Relaxed structures from a DFT study of the surface groups on fluorinated β-Ga2O3(010), with 2.9 terminal F and 8.7 bridging F per nm²

They can include metastable forms, forms that only their symmetry keeps from distorting, and reference structures, such as a clean host or a free molecule. Many lattices were held, and may come from another functional. Learned potentials proposed many of the starting structures, and made any amorphous part.

A slab (32 F, 48 Ga and 56 O atoms), relaxed in r2SCAN+rVV10 with the first 48 atoms held:
136
Lattice="11.595 0 0 -2.9132 11.8541 0 0 0 20" pbc="T T F"
F 0.421 1.846 4.752
F 6.207 1.847 4.756
F 2.45 10.017 4.751
F 8.244 10.016 4.75
F 1.438 5.93 4.936
F 7.235 5.929 4.936
F 4.337 5.929 5.121
F 10.134 5.93 5.121
Ga 0.072 5.023 5.974
Ga 5.868 5.022 5.974
Ga 2.802 6.839 5.974
Ga 8.6 6.838 5.974
F 1.545 0.019 6.322
F 7.342 0.02 6.322
Ga 1.179 1.976 6.316
Ga 6.975 1.976 6.317
Ga 1.693 9.885 6.316
Ga 7.489 9.884 6.316
F 1.327 11.842 6.324
F 7.126 11.844 6.323
O 1.456 3.825 6.359
F 4.438 3.794 6.397
O 7.253 3.825 6.358
F 10.237 3.793 6.396
O 1.418 8.035 6.358
O 7.216 8.034 6.359
F -1.565 8.067 6.396
F 4.232 8.066 6.395
Ga 2.882 4.02 7.644
Ga 8.68 4.019 7.643
O 0.003 5.939 7.582
O 2.871 5.923 7.582
O 5.801 5.938 7.582
O 8.669 5.922 7.582
Ga -0.009 7.841 7.643
Ga 5.79 7.84 7.644
O 2.711 2.022 7.672
O 8.508 2.022 7.673
O 0.161 9.838 7.671
O 5.959 9.839 7.67
Ga 4.268 1.071 7.805
Ga 10.066 1.071 7.804
O 0.104 1.823 7.836
O 5.9 1.823 7.837
O 2.77 10.037 7.835
O 8.567 10.038 7.835
Ga -1.396 10.79 7.803
Ga 4.402 10.79 7.803
O 4.159 3.965 9.132
O 9.957 3.965 9.132
Ga -0.034 4.855 9.083
Ga 5.764 4.854 9.084
Ga 2.909 7.006 9.084
Ga 8.707 7.006 9.083
O -1.285 7.897 9.131
O 4.513 7.897 9.131
O 1.542 3.85 9.229
O 7.339 3.849 9.229
O 1.334 8.013 9.229
O 7.131 8.013 9.229
O 4.264 0.061 9.347
O 10.061 0.061 9.347
Ga 1.343 1.86 9.322
Ga 7.141 1.86 9.323
Ga 1.534 10.003 9.322
Ga 7.332 10.003 9.322
O -1.391 11.8 9.346
O 4.406 11.8 9.346
O 0.066 5.875 10.631
O 5.864 5.875 10.631
O 2.808 5.986 10.632
O 8.605 5.986 10.631
Ga 2.989 4.073 10.659
Ga 8.787 4.073 10.658
Ga -0.113 7.789 10.656
Ga 5.685 7.789 10.657
O 0.17 1.971 10.847
O 5.967 1.97 10.847
O 2.787 2.083 10.752
O 8.585 2.083 10.753
O 0.088 9.779 10.751
O 5.885 9.779 10.751
O 2.706 9.893 10.847
O 8.503 9.893 10.847
Ga 4.364 1.079 10.896
Ga 10.162 1.08 10.896
Ga -1.488 10.784 10.897
Ga 4.31 10.784 10.897
O 4.229 4.108 12.139
O 10.026 4.108 12.139
O -1.354 7.755 12.136
O 4.443 7.755 12.136
Ga 0.063 4.867 12.173
Ga 5.861 4.867 12.173
Ga 2.812 6.994 12.174
Ga 8.61 6.994 12.173
Ga 1.442 1.915 12.336
Ga 7.239 1.915 12.336
O 1.623 3.914 12.305
O 7.42 3.914 12.305
O 1.253 7.948 12.304
O 7.05 7.949 12.303
Ga 1.429 9.949 12.332
Ga 7.226 9.949 12.332
O 1.456 0.01 12.4
O 7.254 0.01 12.399
O 1.415 11.853 12.398
O 7.213 11.853 12.397
F -0.109 2.149 13.594
O 2.865 2.107 13.63
F 5.689 2.148 13.594
O 8.663 2.107 13.631
F 2.979 9.713 13.593
F 8.777 9.713 13.593
O 0.007 9.756 13.628
O 5.805 9.756 13.628
Ga 3.155 3.956 13.666
Ga 8.952 3.956 13.666
F 0.089 5.949 13.665
F 2.785 5.913 13.667
F 5.886 5.949 13.665
F 8.582 5.913 13.666
Ga -0.278 7.907 13.662
Ga 5.519 7.907 13.662
Ga 4.258 0.913 14.014
Ga 10.055 0.913 14.014
Ga -1.386 10.946 14.016
Ga 4.411 10.946 14.016
F 5.79 0.003 14.871
F 11.588 0.003 14.871
F 2.892 0.003 15.065
F 8.689 0.003 15.065
F 3.933 4.084 15.233
F 9.731 4.085 15.233
F -1.058 7.779 15.229
F 4.74 7.779 15.229

A slab (32 F, 48 Ga and 56 O atoms), relaxed in rev-vdW-DF2 with the first 48 atoms held:
136
Lattice="11.595 0 0 -2.9132 11.8541 0 0 0 20" pbc="T T F"
F 0.421 1.846 4.752
F 6.207 1.847 4.756
F 2.45 10.017 4.751
F 8.244 10.016 4.75
F 1.438 5.93 4.936
F 7.235 5.929 4.936
F 4.337 5.929 5.121
F 10.134 5.93 5.121
Ga 0.072 5.023 5.974
Ga 5.868 5.022 5.974
Ga 2.802 6.839 5.974
Ga 8.6 6.838 5.974
F 1.545 0.019 6.322
F 7.342 0.02 6.322
Ga 1.179 1.976 6.316
Ga 6.975 1.976 6.317
Ga 1.693 9.885 6.316
Ga 7.489 9.884 6.316
F 1.327 11.842 6.324
F 7.126 11.844 6.323
O 1.456 3.825 6.359
F 4.438 3.794 6.397
O 7.253 3.825 6.358
F 10.237 3.793 6.396
O 1.418 8.035 6.358
O 7.216 8.034 6.359
F -1.565 8.067 6.396
F 4.232 8.066 6.395
Ga 2.882 4.02 7.644
Ga 8.68 4.019 7.643
O 0.003 5.939 7.582
O 2.871 5.923 7.582
O 5.801 5.938 7.582
O 8.669 5.922 7.582
Ga -0.009 7.841 7.643
Ga 5.79 7.84 7.644
O 2.711 2.022 7.672
O 8.508 2.022 7.673
O 0.161 9.838 7.671
O 5.959 9.839 7.67
Ga 4.268 1.071 7.805
Ga 10.066 1.071 7.804
O 0.104 1.823 7.836
O 5.9 1.823 7.837
O 2.77 10.037 7.835
O 8.567 10.038 7.835
Ga -1.396 10.79 7.803
Ga 4.402 10.79 7.803
Ga -0.037 4.859 9.103
Ga 5.761 4.859 9.103
Ga 2.91 7.002 9.104
Ga 8.708 7.001 9.103
O 1.542 3.848 9.25
O 7.34 3.848 9.25
O 4.16 3.951 9.156
O 9.958 3.951 9.156
O -1.286 7.91 9.156
O 4.511 7.91 9.156
O 1.331 8.013 9.249
O 7.129 8.013 9.249
Ga 1.326 1.859 9.349
Ga 7.124 1.859 9.35
Ga 1.548 10.002 9.35
O 4.268 0.066 9.371
O 10.066 0.066 9.371
Ga 7.346 10.002 9.35
O -1.395 11.794 9.37
O 4.402 11.794 9.37
Ga 2.996 4.07 10.704
Ga 8.794 4.069 10.703
O 0.061 5.872 10.668
O 5.859 5.872 10.668
O 2.813 5.989 10.668
O 8.61 5.989 10.668
Ga -0.123 7.791 10.704
Ga 5.675 7.791 10.704
O 2.781 2.078 10.798
O 8.579 2.078 10.798
O 0.093 9.782 10.798
O 5.891 9.783 10.798
Ga 4.362 1.071 10.943
Ga 10.16 1.071 10.942
O 0.164 1.983 10.895
O 5.962 1.983 10.895
O 2.71 9.877 10.895
O 8.508 9.877 10.895
Ga -1.488 10.789 10.942
Ga 4.31 10.789 10.942
O 4.221 4.105 12.213
O 10.018 4.105 12.213
Ga 0.06 4.868 12.226
Ga 5.857 4.868 12.226
Ga 2.815 6.992 12.227
Ga 8.612 6.991 12.226
O -1.346 7.755 12.213
O 4.451 7.755 12.213
Ga 1.445 1.919 12.397
Ga 7.242 1.919 12.398
O 1.629 3.92 12.363
O 7.426 3.92 12.363
O 1.246 7.94 12.364
O 7.043 7.94 12.363
Ga 1.43 9.942 12.398
Ga 7.227 9.942 12.398
O 1.454 0.006 12.465
O 4.334 0.001 12.466
O 7.251 0.006 12.465
O 10.131 0.001 12.465
O 2.858 2.109 13.716
O 8.655 2.109 13.716
F -0.104 2.168 13.686
F 5.693 2.168 13.687
F 2.979 9.693 13.687
F 8.777 9.693 13.687
O 0.017 9.751 13.717
O 5.814 9.751 13.717
Ga 3.156 3.966 13.767
Ga 8.954 3.967 13.767
F 0.089 5.918 13.76
F 2.785 5.941 13.76
F 5.886 5.918 13.76
F 8.583 5.941 13.76
Ga -0.281 7.893 13.768
Ga 5.516 7.893 13.768
Ga 4.259 0.913 14.1
Ga 10.056 0.913 14.1
Ga -1.384 10.948 14.099
Ga 4.414 10.948 14.099
F 5.792 0.003 14.986
F 11.59 0.003 14.986
F 2.894 0.003 15.181
F 8.691 0.003 15.181
F 3.889 4.095 15.367
F 9.686 4.096 15.367
F -1.013 7.763 15.368
F 4.785 7.763 15.368

A slab (32 F, 48 Ga and 56 O atoms), relaxed in PBEsol with the first 48 atoms held:
136
Lattice="11.595 0 0 -2.9132 11.8541 0 0 0 20" pbc="T T F"
F 0.421 1.846 4.752
F 6.207 1.847 4.756
F 2.45 10.017 4.751
F 8.244 10.016 4.75
F 1.438 5.93 4.936
F 7.235 5.929 4.936
F 4.337 5.929 5.121
F 10.134 5.93 5.121
Ga 0.072 5.023 5.974
Ga 5.868 5.022 5.974
Ga 2.802 6.839 5.974
Ga 8.6 6.838 5.974
F 1.545 0.019 6.322
F 7.342 0.02 6.322
Ga 1.179 1.976 6.316
Ga 6.975 1.976 6.317
Ga 1.693 9.885 6.316
Ga 7.489 9.884 6.316
F 1.327 11.842 6.324
F 7.126 11.844 6.323
O 1.456 3.825 6.359
F 4.438 3.794 6.397
O 7.253 3.825 6.358
F 10.237 3.793 6.396
O 1.418 8.035 6.358
O 7.216 8.034 6.359
F -1.565 8.067 6.396
F 4.232 8.066 6.395
Ga 2.882 4.02 7.644
Ga 8.68 4.019 7.643
O 0.003 5.939 7.582
O 2.871 5.923 7.582
O 5.801 5.938 7.582
O 8.669 5.922 7.582
Ga -0.009 7.841 7.643
Ga 5.79 7.84 7.644
O 2.711 2.022 7.672
O 8.508 2.022 7.673
O 0.161 9.838 7.671
O 5.959 9.839 7.67
Ga 4.268 1.071 7.805
Ga 10.066 1.071 7.804
O 0.104 1.823 7.836
O 5.9 1.823 7.837
O 2.77 10.037 7.835
O 8.567 10.038 7.835
Ga -1.396 10.79 7.803
Ga 4.402 10.79 7.803
O 4.158 3.964 9.139
O 9.956 3.963 9.138
Ga -0.036 4.858 9.086
Ga 5.762 4.857 9.086
Ga 2.91 7.004 9.086
Ga 8.707 7.003 9.086
O -1.285 7.897 9.138
O 4.513 7.897 9.138
O 1.538 3.847 9.235
O 7.336 3.847 9.235
O 1.335 8.014 9.234
O 7.133 8.014 9.234
Ga 1.332 1.857 9.331
Ga 7.13 1.857 9.331
Ga 1.542 10.003 9.331
Ga 7.34 10.004 9.331
O 4.265 0.064 9.353
O 10.062 0.064 9.353
O -1.391 11.796 9.352
O 4.407 11.795 9.352
O 0.066 5.871 10.639
O 5.864 5.871 10.639
O 2.808 5.99 10.639
O 8.606 5.99 10.639
Ga 2.994 4.075 10.672
Ga 8.792 4.075 10.672
Ga -0.12 7.786 10.672
Ga 5.677 7.786 10.672
O 2.789 2.084 10.763
O 8.586 2.084 10.763
O 0.086 9.776 10.763
O 5.883 9.776 10.762
Ga 4.364 1.076 10.908
Ga 10.162 1.076 10.908
O 0.168 1.971 10.862
O 5.966 1.971 10.862
O 2.707 9.889 10.862
O 8.504 9.889 10.862
Ga -1.489 10.785 10.907
Ga 4.308 10.785 10.907
O 4.224 4.113 12.166
O 10.021 4.113 12.165
Ga 0.061 4.869 12.186
Ga 5.859 4.869 12.186
Ga 2.814 6.991 12.186
Ga 8.611 6.991 12.186
O -1.349 7.748 12.166
O 4.448 7.748 12.166
O 1.622 3.913 12.325
O 7.419 3.913 12.325
O 1.253 7.947 12.325
O 7.051 7.947 12.325
O 1.458 0.011 12.41
O 7.256 0.011 12.41
Ga 1.448 1.916 12.351
Ga 7.246 1.916 12.351
Ga 1.427 9.945 12.351
Ga 7.225 9.945 12.351
O 1.417 11.849 12.411
O 7.214 11.85 12.41
F -0.111 2.153 13.625
F 5.687 2.153 13.625
F 2.986 9.707 13.625
F 8.784 9.707 13.625
O 2.866 2.105 13.652
O 8.664 2.105 13.652
Ga 3.153 3.957 13.698
Ga 8.951 3.957 13.698
F 0.091 5.927 13.694
F 2.784 5.934 13.694
F 5.888 5.927 13.694
F 8.582 5.934 13.694
Ga -0.278 7.903 13.698
Ga 5.52 7.903 13.698
O 0.009 9.756 13.652
O 5.807 9.756 13.652
Ga 4.257 0.905 14.028
Ga 10.055 0.906 14.028
Ga -1.382 10.955 14.027
Ga 4.415 10.955 14.027
F 5.793 0.003 14.906
F 11.59 0.003 14.906
F 2.894 0.003 15.098
F 8.691 0.003 15.098
F 3.835 4.102 15.302
F 9.632 4.102 15.302
F -0.957 7.757 15.303
F 4.841 7.758 15.303
